Relaxed structures from a DFT study of a vacancy of Zn in ZnO (P63mc)

They can include metastable forms and reference structures, such as a clean host or a free molecule. Learned potentials proposed many of the starting structures, and made any amorphous part.

A periodic cell (O150Zn149, net moment 2 μB), relaxed in DD-r2SCAN (23.1% exact exchange):
299
Lattice="16.1289 0 0 -8.0644 13.968 0 0 0 15.5288" pbc="T T T"
Zn -0.003 1.874 0.003
Zn 6.45 1.863 0.036
Zn 9.675 1.865 0.001
Zn 8.076 4.667 0.021
Zn 3.214 7.446 0.003
Zn 6.459 7.455 0.013
Zn 9.681 7.452 -0.001
Zn -4.839 10.238 -0.001
Zn 8.064 10.243 -0.001
Zn -6.452 13.027 0.013
Zn -3.229 13.021 0.021
Zn -0.004 13.037 0.001
O 3.227 1.832 1.991
O -0.005 1.855 1.971
O 6.455 1.86 1.995
O 9.676 1.863 1.97
O 12.899 1.86 1.965
O -1.622 4.657 1.956
O 1.602 4.662 1.95
O 4.865 4.669 1.991
O 8.073 4.659 1.984
O 11.288 4.657 1.967
O -3.23 7.451 1.961
O -0.005 7.456 1.956
O 3.23 7.457 1.971
O 6.459 7.457 1.978
O 9.678 7.451 1.969
O -4.84 10.242 1.969
O -1.615 10.244 1.967
O 1.612 10.247 1.965
O 4.839 10.246 1.966
O 8.064 10.243 1.969
O -6.455 13.026 1.978
O -3.224 13.027 1.984
O -0.001 13.037 1.97
O 3.224 13.038 1.967
O 6.449 13.034 1.966
Zn 3.224 3.725 2.518
Zn 1.609 0.927 2.587
Zn 4.836 0.925 2.6
Zn 8.07 0.927 2.597
Zn 11.29 0.931 2.586
Zn 14.511 0.93 2.582
Zn 0.003 3.732 2.556
Zn 6.456 3.729 2.6
Zn 9.684 3.723 2.594
Zn 12.904 3.725 2.577
Zn -1.612 6.518 2.569
Zn 1.609 6.512 2.556
Zn 4.84 6.523 2.587
Zn 8.067 6.522 2.594
Zn 11.292 6.519 2.584
Zn -3.225 9.31 2.584
Zn 0 9.311 2.577
Zn 3.224 9.316 2.582
Zn 6.45 9.318 2.59
Zn 9.676 9.312 2.588
Zn -4.841 12.101 2.594
Zn -1.608 12.1 2.594
Zn 1.613 12.106 2.586
Zn 4.836 12.107 2.584
Zn 8.058 12.104 2.59
O -0.008 3.723 4.534
O 3.228 3.723 4.525
O 12.899 3.724 4.549
O -1.617 6.52 4.541
O 1.61 6.526 4.534
O -0.001 9.316 4.549
O 1.607 0.925 4.562
O 4.843 0.925 4.573
O 8.069 0.928 4.566
O 11.288 0.931 4.556
O 14.508 0.927 4.552
O 6.459 3.724 4.573
O 9.68 3.724 4.563
O 4.841 6.526 4.562
O 8.067 6.521 4.564
O 11.29 6.519 4.555
O -3.227 9.311 4.555
O 3.225 9.32 4.552
O 6.451 9.317 4.56
O 9.676 9.312 4.559
O -4.84 12.101 4.564
O -1.611 12.103 4.563
O 1.612 12.107 4.556
O 4.836 12.107 4.555
O 8.06 12.103 4.56
Zn 3.222 1.868 5.148
Zn 1.611 4.657 5.121
Zn 4.831 4.656 5.148
Zn -0.008 1.866 5.154
Zn 6.455 1.86 5.173
Zn 9.68 1.863 5.178
Zn 12.901 1.865 5.169
Zn -1.614 4.658 5.155
Zn 8.07 4.66 5.177
Zn 11.294 4.658 5.173
Zn -3.223 7.448 5.169
Zn -0.002 7.449 5.155
Zn 3.218 7.454 5.154
Zn 6.453 7.454 5.172
Zn 9.681 7.451 5.176
Zn -4.838 10.239 5.176
Zn -1.613 10.238 5.173
Zn 1.609 10.243 5.169
Zn 4.836 10.246 5.173
Zn 8.064 10.243 5.177
Zn -6.455 13.033 5.172
Zn -3.226 13.029 5.177
Zn 0.001 13.034 5.178
Zn 3.225 13.037 5.173
Zn 6.448 13.038 5.173
O -0.009 1.862 7.126
O 3.221 1.859 7.135
O 6.454 1.86 7.148
O 9.677 1.864 7.15
O 12.899 1.865 7.141
O -1.618 4.66 7.125
O 1.603 4.661 7.097
O 4.839 4.661 7.135
O 11.291 4.658 7.144
O -3.225 7.449 7.141
O -0.007 7.452 7.125
O 3.222 7.457 7.126
O 6.456 7.455 7.146
O 9.679 7.45 7.148
O -4.839 10.241 7.148
O -1.614 10.241 7.144
O 1.609 10.245 7.141
O 4.837 10.246 7.145
O 8.064 10.243 7.149
O -6.455 13.03 7.146
O -0.002 13.036 7.15
O 3.223 13.038 7.145
O 6.448 13.037 7.145
O 8.069 4.66 7.15
O -3.227 13.03 7.15
Zn 1.597 0.929 7.732
Zn 4.839 0.927 7.737
Zn -0.002 3.731 7.734
Zn 3.206 3.736 7.697
Zn 6.455 3.726 7.737
Zn 1.606 6.517 7.734
Zn 4.833 6.533 7.732
Zn 8.068 0.929 7.762
Zn 11.292 0.932 7.76
Zn 14.512 0.934 7.755
Zn 9.683 3.727 7.762
Zn 12.909 3.728 7.757
Zn -1.61 6.516 7.757
Zn 8.066 6.523 7.762
Zn 11.294 6.519 7.761
Zn -3.225 9.308 7.761
Zn -0.001 9.305 7.757
Zn 3.221 9.313 7.755
Zn 6.448 9.317 7.761
Zn 9.677 9.312 7.763
Zn -4.842 12.101 7.762
Zn -1.612 12.099 7.762
Zn 1.613 12.104 7.76
Zn 4.836 12.107 7.762
Zn 8.058 12.105 7.761
O 1.602 0.931 9.714
O 4.834 0.935 9.722
O 8.062 0.932 9.736
O 11.287 0.932 9.732
O 14.51 0.93 9.727
O -0.003 3.718 9.692
O 3.217 3.73 9.681
O 6.446 3.726 9.722
O 9.676 3.727 9.735
O 12.906 3.727 9.726
O -1.608 6.515 9.726
O 1.617 6.524 9.692
O 4.833 6.528 9.714
O 8.06 6.52 9.736
O 11.291 6.52 9.732
O -3.227 9.31 9.732
O -0.001 9.308 9.726
O 3.224 9.317 9.727
O 6.448 9.315 9.734
O 9.676 9.313 9.735
O -4.843 12.108 9.736
O -1.616 12.105 9.735
O 1.61 12.108 9.732
O 4.835 12.107 9.734
O 8.06 12.107 9.734
Zn 3.211 1.887 10.225
Zn 4.809 4.656 10.225
Zn -0.012 1.877 10.337
Zn 6.451 1.862 10.333
Zn 9.679 1.864 10.347
Zn 12.901 1.868 10.344
Zn 8.065 4.658 10.34
Zn 11.298 4.657 10.345
Zn -3.217 7.444 10.347
Zn 9.68 7.449 10.348
Zn 3.207 7.452 10.337
Zn 6.446 7.454 10.342
Zn -4.837 10.241 10.348
Zn -1.611 10.235 10.345
Zn 1.607 10.242 10.344
Zn 4.832 10.245 10.349
Zn 8.063 10.244 10.346
Zn -6.458 13.039 10.342
Zn -3.227 13.035 10.34
Zn -0.001 13.034 10.347
Zn 3.223 13.038 10.348
Zn 6.446 13.041 10.349
Zn -1.597 4.651 10.352
Zn 1.602 4.662 10.376
Zn 0.012 7.438 10.352
O 3.227 1.6 12.22
O 5.066 4.785 12.22
O -0.022 1.86 12.308
O 6.456 1.859 12.314
O 9.672 1.869 12.32
O 12.888 1.863 12.315
O -1.628 4.647 12.316
O 1.532 4.702 12.261
O 8.061 4.659 12.317
O 11.286 4.659 12.316
O -3.223 7.448 12.317
O 6.448 7.449 12.318
O 9.676 7.449 12.32
O 0 7.466 12.316
O 3.217 7.469 12.308
O -4.839 10.245 12.32
O -1.618 10.245 12.316
O 4.836 10.244 12.321
O 8.066 10.242 12.318
O 1.604 10.255 12.315
O -6.454 13.04 12.318
O -3.23 13.038 12.317
O -0.009 13.038 12.32
O 3.22 13.04 12.32
O 6.449 13.038 12.321
Zn 8.083 0.92 12.944
Zn 11.285 0.933 12.938
Zn 14.495 0.938 12.937
Zn 0.047 3.745 12.929
Zn 9.689 3.73 12.94
Zn 12.905 3.728 12.936
Zn -1.596 6.508 12.922
Zn 1.618 6.467 12.929
Zn 8.067 6.526 12.943
Zn 11.297 6.52 12.935
Zn -3.224 9.305 12.935
Zn -0.002 9.308 12.936
Zn 3.209 9.326 12.937
Zn 6.451 9.322 12.937
Zn 9.679 9.31 12.937
Zn -4.844 12.1 12.943
Zn -1.612 12.092 12.94
Zn 1.609 12.109 12.938
Zn 4.834 12.108 12.937
Zn 8.055 12.1 12.937
Zn 1.506 0.905 12.986
Zn 4.929 0.887 13.002
Zn 6.535 3.669 13.002
Zn 4.808 6.623 12.986
O 1.608 0.918 14.92
O 4.851 0.915 14.93
O 8.057 0.935 14.911
O 11.285 0.932 14.908
O 14.514 0.93 14.907
O -0.009 3.719 14.906
O 6.472 3.722 14.93
O 9.675 3.727 14.908
O 12.896 3.723 14.907
O -1.617 6.52 14.898
O 1.613 6.528 14.906
O 4.848 6.529 14.92
O 8.066 6.52 14.91
O 11.287 6.519 14.906
O -3.228 9.313 14.906
O -0.002 9.318 14.907
O 3.226 9.314 14.907
O 6.452 9.312 14.905
O 9.675 9.313 14.907
O -4.84 12.103 14.91
O -1.616 12.106 14.908
O 1.609 12.11 14.908
O 4.837 12.106 14.907
O 8.064 12.104 14.905
O 3.259 3.706 15.047
Zn 1.658 4.63 15.449
Zn 3.225 1.884 15.522
Zn 12.902 1.864 15.523
Zn 4.819 4.645 15.522
Zn -1.607 4.656 15.51
Zn 11.293 4.658 15.526
Zn -3.223 7.447 15.518
Zn 0.002 7.444 15.51
Zn -1.614 10.24 15.526
Zn 1.611 10.243 15.523
Zn 4.837 10.243 15.524
Zn 3.224 13.037 15.526
Zn 6.451 13.038 15.524

A periodic cell (O150Zn149, charge -1, net moment 1 μB), relaxed in DD-r2SCAN (23.1% exact exchange):
299
Lattice="16.1289 0 0 -8.0644 13.968 0 0 0 15.5288" pbc="T T T"
Zn 3.214 1.858 0.008
Zn 6.461 1.869 0.015
Zn 9.679 1.864 0
Zn 1.611 4.655 -0.001
Zn 4.838 4.655 -0.001
Zn 8.064 4.656 -0.001
Zn -0.002 7.449 -0.001
Zn 3.226 7.45 0
Zn -1.623 10.236 0.008
Zn 1.612 10.244 -0.001
Zn -3.226 13.037 -0.001
Zn 0.01 13.043 0.015
Zn 3.225 13.038 -0.001
O -0.011 1.874 1.963
O 3.23 1.873 1.977
O 6.46 1.873 1.981
O 9.677 1.862 1.972
O 12.897 1.864 1.964
O -1.616 4.654 1.97
O 1.613 4.66 1.971
O 4.84 4.658 1.971
O 8.063 4.652 1.97
O 11.288 4.651 1.964
O -3.221 7.435 1.963
O 0.003 7.448 1.971
O 3.225 7.45 1.972
O 6.446 7.445 1.966
O 9.671 7.434 1.956
O -4.837 10.205 1.964
O -1.603 10.242 1.977
O 1.615 10.244 1.971
O 4.832 10.242 1.966
O 8.054 10.237 1.955
O 0.013 13.04 1.981
O 3.222 13.038 1.97
O 6.434 13.04 1.956
O -6.484 13.058 1.964
O -3.182 13.063 2
Zn -4.842 12.104 2.451
Zn 1.605 0.932 2.565
Zn 4.841 0.94 2.595
Zn 8.066 0.933 2.596
Zn 11.291 0.931 2.587
Zn 14.514 0.93 2.571
Zn -0.002 3.727 2.583
Zn 3.225 3.73 2.588
Zn 6.451 3.732 2.595
Zn 9.677 3.726 2.587
Zn 12.9 3.724 2.583
Zn -1.612 6.516 2.583
Zn 1.613 6.519 2.59
Zn 4.838 6.52 2.588
Zn 8.062 6.518 2.579
Zn 11.288 6.518 2.571
Zn -3.23 9.306 2.565
Zn 0.004 9.309 2.588
Zn 3.226 9.311 2.588
Zn 6.45 9.312 2.574
Zn 9.676 9.308 2.552
Zn -1.605 12.104 2.595
Zn 1.619 12.103 2.595
Zn 4.837 12.105 2.579
Zn 8.06 12.107 2.552
O 1.609 0.944 4.542
O 14.51 0.933 4.544
O 11.288 6.513 4.544
O -3.217 9.303 4.542
O 6.442 9.307 4.546
O 9.667 9.303 4.53
O -4.837 12.107 4.481
O 8.051 12.102 4.53
O 4.841 0.942 4.568
O 8.067 0.933 4.567
O 11.289 0.931 4.559
O -0.002 3.729 4.555
O 3.225 3.734 4.559
O 6.452 3.728 4.566
O 9.676 3.724 4.559
O 12.9 3.724 4.556
O -1.611 6.515 4.555
O 1.613 6.519 4.56
O 4.837 6.518 4.56
O 8.06 6.515 4.552
O 0.007 9.308 4.559
O 3.224 9.311 4.56
O -1.603 12.103 4.568
O 1.616 12.105 4.566
O 4.833 12.104 4.552
Zn 8.063 10.243 5.145
Zn -4.843 10.252 5.105
Zn -6.446 13.03 5.105
Zn -3.242 13.028 5.133
Zn -0.004 1.861 5.161
Zn 3.218 1.865 5.162
Zn 6.453 1.865 5.18
Zn 9.681 1.865 5.18
Zn 12.905 1.862 5.174
Zn -1.616 4.655 5.174
Zn 1.609 4.656 5.176
Zn 4.837 4.658 5.18
Zn 8.066 4.659 5.179
Zn 11.29 4.659 5.174
Zn -3.23 7.447 5.161
Zn -0.003 7.447 5.176
Zn 3.226 7.45 5.177
Zn 6.453 7.451 5.172
Zn 9.677 7.451 5.158
Zn -1.615 10.236 5.162
Zn 1.614 10.242 5.18
Zn 4.84 10.244 5.172
Zn 0.003 13.038 5.18
Zn 3.229 13.037 5.179
Zn 6.453 13.037 5.158
O -0.007 1.864 7.129
O 3.223 1.868 7.132
O 12.903 1.863 7.145
O -1.615 4.655 7.144
O 1.61 4.656 7.146
O 8.065 4.657 7.149
O 11.29 4.656 7.145
O -3.229 7.444 7.129
O -0.002 7.447 7.146
O 3.225 7.45 7.148
O 6.451 7.449 7.142
O 9.677 7.444 7.126
O -4.842 10.238 7.081
O -1.61 10.239 7.132
O 4.838 10.243 7.142
O 8.059 10.241 7.112
O -6.458 13.037 7.081
O -3.229 13.036 7.119
O 3.227 13.037 7.149
O 6.447 13.04 7.126
O 6.455 1.866 7.152
O 9.679 1.864 7.151
O 4.837 4.657 7.15
O 1.613 10.242 7.15
O 0.004 13.039 7.152
Zn 1.607 0.918 7.734
Zn 4.831 0.93 7.735
Zn -3.241 9.315 7.734
Zn 9.679 9.317 7.732
Zn -4.86 12.094 7.701
Zn -1.618 12.1 7.735
Zn 8.07 12.106 7.732
Zn 8.066 0.933 7.768
Zn 11.294 0.932 7.767
Zn 14.519 0.927 7.763
Zn -0.003 3.718 7.762
Zn 3.221 3.723 7.762
Zn 6.451 3.729 7.767
Zn 9.679 3.729 7.767
Zn 12.902 3.725 7.764
Zn -1.621 6.52 7.762
Zn 1.61 6.517 7.764
Zn 4.841 6.521 7.766
Zn 8.069 6.526 7.763
Zn 11.287 6.524 7.763
Zn -0.004 9.31 7.762
Zn 3.229 9.313 7.766
Zn 6.459 9.317 7.758
Zn 1.616 12.104 7.767
Zn 4.847 12.107 7.763
O 1.616 0.934 9.689
O 4.833 0.928 9.716
O 8.062 0.93 9.74
O 11.29 0.932 9.737
O 14.519 0.926 9.73
O -0.003 3.721 9.729
O 3.225 3.727 9.732
O 6.451 3.724 9.738
O 9.677 3.725 9.737
O 12.9 3.723 9.733
O -1.618 6.519 9.729
O 1.612 6.518 9.733
O 4.839 6.518 9.735
O 8.066 6.521 9.731
O 11.287 6.524 9.73
O -3.223 9.314 9.689
O 0.001 9.311 9.732
O 3.225 9.313 9.735
O 6.448 9.311 9.725
O 9.666 9.314 9.686
O -4.853 12.098 9.663
O -1.618 12.103 9.716
O 1.612 12.106 9.738
O 4.841 12.107 9.731
O 8.06 12.096 9.686
Zn -3.271 13.011 10.229
Zn 3.206 1.854 10.336
Zn 6.442 1.86 10.343
Zn -1.614 4.656 10.35
Zn 1.606 4.652 10.347
Zn -0.007 7.446 10.347
Zn -1.63 10.231 10.336
Zn 8.075 10.25 10.342
Zn -0.007 13.031 10.343
Zn 0.015 1.845 10.355
Zn 9.679 1.864 10.354
Zn 12.913 1.859 10.353
Zn 4.835 4.656 10.352
Zn 8.067 4.664 10.35
Zn 11.292 4.667 10.353
Zn 3.225 7.45 10.351
Zn -3.233 7.472 10.355
Zn 6.456 7.455 10.35
Zn 9.68 7.478 10.358
Zn 1.611 10.24 10.352
Zn 4.845 10.245 10.35
Zn -4.849 10.257 10.378
Zn -6.445 13.021 10.378
Zn 3.234 13.036 10.35
Zn 6.477 13.026 10.358
O -4.821 10.082 12.25
O -6.583 13.133 12.25
O -2.995 13.17 12.216
O -0.014 1.896 12.317
O 3.216 1.887 12.308
O 6.444 1.857 12.32
O 9.672 1.86 12.325
O 12.902 1.861 12.322
O 8.059 4.649 12.321
O -1.616 4.655 12.318
O 1.608 4.666 12.318
O 4.836 4.654 12.324
O 11.288 4.656 12.322
O -3.204 7.421 12.317
O 0.006 7.441 12.318
O 3.224 7.449 12.322
O 6.441 7.445 12.32
O 9.656 7.434 12.32
O -1.597 10.223 12.308
O 1.61 10.242 12.324
O 4.829 10.237 12.32
O 8.048 10.234 12.307
O -0.009 13.034 12.32
O 3.216 13.037 12.321
O 6.427 13.027 12.32
Zn 1.605 0.905 12.934
Zn 8.063 0.931 12.943
Zn 11.294 0.931 12.936
Zn 14.533 0.917 12.921
Zn -0.005 3.731 12.941
Zn 3.211 3.739 12.941
Zn 6.451 3.731 12.939
Zn 9.679 3.729 12.936
Zn 12.903 3.725 12.933
Zn -1.61 6.512 12.941
Zn 1.615 6.52 12.942
Zn 4.837 6.519 12.94
Zn 8.061 6.521 12.936
Zn 11.286 6.541 12.921
Zn -3.252 9.319 12.934
Zn 0.004 9.293 12.941
Zn 3.225 9.311 12.94
Zn 6.456 9.315 12.934
Zn 9.706 9.358 12.92
Zn 1.618 12.103 12.939
Zn 4.839 12.102 12.936
Zn 8.118 12.108 12.92
Zn 4.802 1.031 12.985
Zn -1.546 12.025 12.985
O 8.065 0.932 14.912
O 11.285 0.93 14.909
O 14.509 0.934 14.9
O 1.606 0.958 14.911
O 4.849 0.951 14.92
O -0.002 3.735 14.914
O 3.227 3.727 14.912
O 6.451 3.724 14.909
O 9.674 3.721 14.909
O 12.9 3.724 14.907
O -1.605 6.512 14.914
O 1.615 6.52 14.913
O 4.835 6.516 14.912
O 8.056 6.509 14.909
O 11.289 6.511 14.9
O -3.206 9.294 14.911
O 0.002 9.312 14.912
O 3.222 9.311 14.912
O 6.444 9.308 14.907
O 9.666 9.298 14.903
O -1.591 12.105 14.92
O 1.611 12.106 14.909
O 4.826 12.103 14.909
O 8.046 12.104 14.903
O -4.816 12.119 15.172
Zn -0.007 1.864 15.516
Zn 12.903 1.861 15.518
Zn -1.617 4.654 15.527
Zn 11.289 4.657 15.518
Zn -3.229 7.444 15.516
Zn 6.452 7.451 15.522
Zn 9.676 7.451 15.507
Zn 4.84 10.243 15.522
Zn 8.072 10.248 15.505
Zn -4.838 10.262 15.458
Zn -6.435 13.029 15.458
Zn 6.452 13.036 15.507

A periodic cell (O150Zn149, charge -2), relaxed in DD-r2SCAN (23.1% exact exchange):
299
Lattice="16.1289 0 0 -8.0644 13.968 0 0 0 15.5288" pbc="T T T"
Zn -1.616 4.655 0
Zn 1.613 4.655 -0.001
Zn 4.837 4.655 -0.001
Zn 8.066 4.655 0
Zn 3.225 7.45 0.005
Zn -0.001 7.451 -0.001
Zn 6.451 7.451 -0.001
Zn 1.611 10.243 -0.001
Zn 4.839 10.243 -0.001
Zn 3.225 13.04 0
O -0.015 1.88 1.961
O 3.225 1.878 1.961
O 6.465 1.88 1.961
O 9.681 1.865 1.966
O 12.898 1.865 1.966
O -1.617 4.654 1.973
O 1.611 4.662 1.973
O 4.839 4.662 1.973
O 8.067 4.654 1.973
O 11.29 4.651 1.966
O -3.219 7.429 1.961
O 0.004 7.446 1.973
O 3.225 7.45 1.978
O 6.446 7.446 1.973
O 9.669 7.429 1.961
O -4.839 10.175 1.971
O -1.6 10.236 1.961
O 1.618 10.241 1.973
O 4.832 10.241 1.973
O 8.051 10.236 1.961
O 0.021 13.041 1.961
O 3.225 13.04 1.973
O 6.429 13.041 1.961
O -6.511 13.071 1.971
O -3.168 13.071 1.971
Zn -4.839 12.106 2.356
Zn 1.607 0.94 2.561
Zn 4.843 0.94 2.561
Zn 8.063 0.931 2.573
Zn 11.29 0.933 2.585
Zn 14.516 0.931 2.573
Zn -0.002 3.728 2.585
Zn 3.225 3.727 2.581
Zn 6.452 3.728 2.585
Zn 9.678 3.724 2.585
Zn 12.901 3.724 2.585
Zn -1.611 6.516 2.585
Zn 1.613 6.519 2.593
Zn 4.837 6.519 2.593
Zn 8.061 6.516 2.585
Zn 11.29 6.52 2.573
Zn -3.222 9.303 2.561
Zn 0.001 9.311 2.581
Zn 3.225 9.311 2.593
Zn 6.449 9.311 2.581
Zn 9.672 9.303 2.561
Zn -1.604 12.106 2.561
Zn 1.616 12.105 2.585
Zn 4.834 12.105 2.585
Zn 8.054 12.106 2.561
O -4.839 12.106 4.428
O 1.608 0.947 4.537
O 4.842 0.947 4.537
O 8.069 0.934 4.547
O 14.51 0.934 4.547
O 11.29 6.512 4.547
O -3.215 9.301 4.537
O 9.665 9.301 4.537
O -1.598 12.101 4.537
O 8.048 12.101 4.537
O 11.29 0.933 4.559
O -0.002 3.73 4.557
O 3.225 3.736 4.552
O 6.453 3.73 4.557
O 9.678 3.724 4.559
O 12.901 3.724 4.559
O -1.611 6.515 4.557
O 1.613 6.519 4.564
O 4.837 6.519 4.564
O 8.061 6.515 4.557
O 0.009 9.307 4.552
O 3.225 9.311 4.564
O 6.441 9.307 4.552
O 1.617 12.105 4.557
O 4.833 12.105 4.557
Zn -4.839 10.267 5.086
Zn -6.432 13.025 5.086
Zn -3.247 13.025 5.086
Zn -0.001 1.859 5.165
Zn 3.225 1.862 5.152
Zn 6.451 1.859 5.165
Zn 9.675 1.861 5.178
Zn 12.904 1.861 5.178
Zn -1.615 4.656 5.18
Zn 1.611 4.654 5.178
Zn 4.839 4.654 5.178
Zn 8.065 4.656 5.18
Zn 11.29 4.658 5.178
Zn 3.225 7.45 5.183
Zn -3.229 7.451 5.165
Zn -0.003 7.45 5.178
Zn 6.453 7.45 5.178
Zn 9.68 7.451 5.165
Zn -1.614 10.244 5.152
Zn 1.611 10.245 5.178
Zn 4.84 10.245 5.178
Zn 8.064 10.244 5.152
Zn -0.003 13.039 5.165
Zn 3.225 13.038 5.18
Zn 6.454 13.039 5.165
O -0.005 1.863 7.131
O 3.225 1.867 7.117
O 6.456 1.863 7.131
O 9.676 1.862 7.148
O 12.903 1.862 7.148
O -1.614 4.656 7.149
O 1.612 4.656 7.147
O 4.838 4.656 7.147
O 8.064 4.656 7.149
O 11.29 4.656 7.148
O -3.228 7.445 7.131
O -0.001 7.449 7.147
O 6.451 7.449 7.147
O 9.678 7.445 7.131
O -4.839 10.245 7.065
O -1.609 10.241 7.117
O 1.612 10.244 7.147
O 4.838 10.244 7.147
O 8.06 10.241 7.117
O -6.451 13.036 7.065
O -3.228 13.036 7.065
O 0.002 13.041 7.131
O 3.225 13.037 7.149
O 6.448 13.041 7.131
O 3.225 7.45 7.153
Zn 1.617 0.913 7.731
Zn 4.833 0.913 7.731
Zn -3.24 9.326 7.731
Zn 9.69 9.326 7.731
Zn -4.839 12.106 7.706
Zn -1.632 12.111 7.731
Zn 8.082 12.111 7.731
Zn 8.057 0.928 7.769
Zn 11.29 0.931 7.771
Zn 14.522 0.928 7.769
Zn 0 3.716 7.768
Zn 3.225 3.713 7.764
Zn 6.45 3.716 7.768
Zn 9.677 3.725 7.771
Zn 12.903 3.725 7.771
Zn -1.62 6.524 7.768
Zn 1.609 6.517 7.769
Zn 4.841 6.517 7.769
Zn 8.071 6.524 7.768
Zn 11.29 6.526 7.769
Zn -0.011 9.318 7.764
Zn 3.225 9.316 7.769
Zn 6.461 9.318 7.764
Zn 1.604 12.109 7.768
Zn 4.846 12.109 7.768
O 1.619 0.935 9.684
O 4.831 0.935 9.684
O 8.059 0.929 9.734
O 11.29 0.934 9.738
O 14.52 0.929 9.734
O -0.002 3.721 9.733
O 3.225 3.727 9.73
O 6.452 3.721 9.733
O 9.679 3.724 9.738
O 12.9 3.724 9.738
O -1.618 6.52 9.733
O 1.611 6.518 9.737
O 4.839 6.518 9.737
O 8.068 6.52 9.733
O 11.29 6.524 9.734
O -3.22 9.316 9.684
O 0.002 9.311 9.73
O 3.225 9.314 9.737
O 6.449 9.311 9.73
O 9.67 9.316 9.684
O -4.839 12.106 9.65
O -1.614 12.098 9.684
O 1.609 12.109 9.733
O 4.841 12.109 9.733
O 8.064 12.098 9.684
Zn 3.225 1.842 10.339
Zn -1.631 10.254 10.339
Zn 8.081 10.254 10.339
Zn 0.026 1.84 10.36
Zn 6.425 1.84 10.36
Zn 9.668 1.857 10.359
Zn 12.912 1.857 10.359
Zn 1.612 4.649 10.353
Zn 4.839 4.649 10.353
Zn -1.612 4.657 10.354
Zn 8.062 4.657 10.354
Zn 11.29 4.667 10.359
Zn 3.225 7.45 10.353
Zn -3.233 7.484 10.36
Zn -0.007 7.453 10.353
Zn 6.458 7.453 10.353
Zn 9.683 7.484 10.36
Zn 1.606 10.248 10.353
Zn 4.844 10.248 10.353
Zn -4.839 10.284 10.38
Zn -6.417 13.017 10.38
Zn -3.262 13.017 10.38
Zn -0.033 13.025 10.36
Zn 3.225 13.035 10.354
Zn 6.484 13.025 10.36
O -4.839 10.028 12.239
O -6.639 13.145 12.239
O -3.04 13.145 12.239
O -0.012 1.9 12.32
O 3.225 1.892 12.306
O 6.462 1.9 12.32
O 9.675 1.862 12.327
O 12.904 1.862 12.327
O -1.613 4.657 12.322
O 1.615 4.668 12.323
O 4.835 4.668 12.323
O 8.063 4.657 12.322
O 11.29 4.658 12.327
O -3.2 7.421 12.32
O 0.011 7.446 12.323
O 3.225 7.45 12.323
O 6.439 7.446 12.323
O 9.65 7.421 12.32
O -1.588 10.229 12.306
O 1.621 10.235 12.323
O 4.829 10.235 12.323
O 8.038 10.229 12.306
O 0.037 13.028 12.32
O 3.225 13.036 12.322
O 6.413 13.028 12.32
Zn 1.632 0.906 12.92
Zn 4.819 0.906 12.92
Zn 8.039 0.917 12.92
Zn 11.29 0.929 12.934
Zn 14.54 0.917 12.92
Zn 0.002 3.732 12.94
Zn 3.225 3.725 12.938
Zn 6.448 3.732 12.94
Zn 9.675 3.726 12.934
Zn 12.904 3.726 12.934
Zn -1.606 6.517 12.94
Zn 1.615 6.52 12.944
Zn 4.835 6.52 12.944
Zn 8.056 6.517 12.94
Zn 11.29 6.547 12.92
Zn -3.239 9.342 12.92
Zn -0.001 9.312 12.938
Zn 3.225 9.308 12.944
Zn 6.451 9.312 12.938
Zn 9.689 9.342 12.92
Zn -1.646 12.102 12.92
Zn 1.617 12.099 12.94
Zn 4.833 12.099 12.94
Zn 8.096 12.102 12.92
O 8.069 0.934 14.903
O 11.29 0.932 14.91
O 14.51 0.934 14.903
O 1.604 0.96 14.904
O 4.847 0.96 14.904
O -0.002 3.737 14.915
O 3.225 3.735 14.913
O 6.452 3.737 14.915
O 9.677 3.725 14.91
O 12.902 3.725 14.91
O -1.604 6.511 14.915
O 1.616 6.52 14.917
O 4.835 6.52 14.917
O 8.054 6.511 14.915
O 11.29 6.512 14.903
O -3.206 9.29 14.904
O 0.008 9.307 14.913
O 3.225 9.308 14.917
O 6.442 9.307 14.913
O 9.656 9.29 14.904
O -1.585 12.099 14.904
O 1.624 12.101 14.915
O 4.826 12.101 14.915
O 8.035 12.099 14.904
O -4.839 12.106 15.325
Zn -0.004 1.865 15.512
Zn 3.225 1.854 15.511
Zn 6.454 1.865 15.512
Zn 9.675 1.862 15.518
Zn 12.904 1.862 15.518
Zn 11.29 4.658 15.518
Zn -3.226 7.446 15.512
Zn 9.676 7.446 15.512
Zn -4.839 10.235 15.46
Zn -1.621 10.247 15.511
Zn 8.071 10.247 15.511
Zn -6.459 13.041 15.46
Zn -3.219 13.041 15.46
Zn 0.003 13.038 15.512
Zn 6.447 13.038 15.512
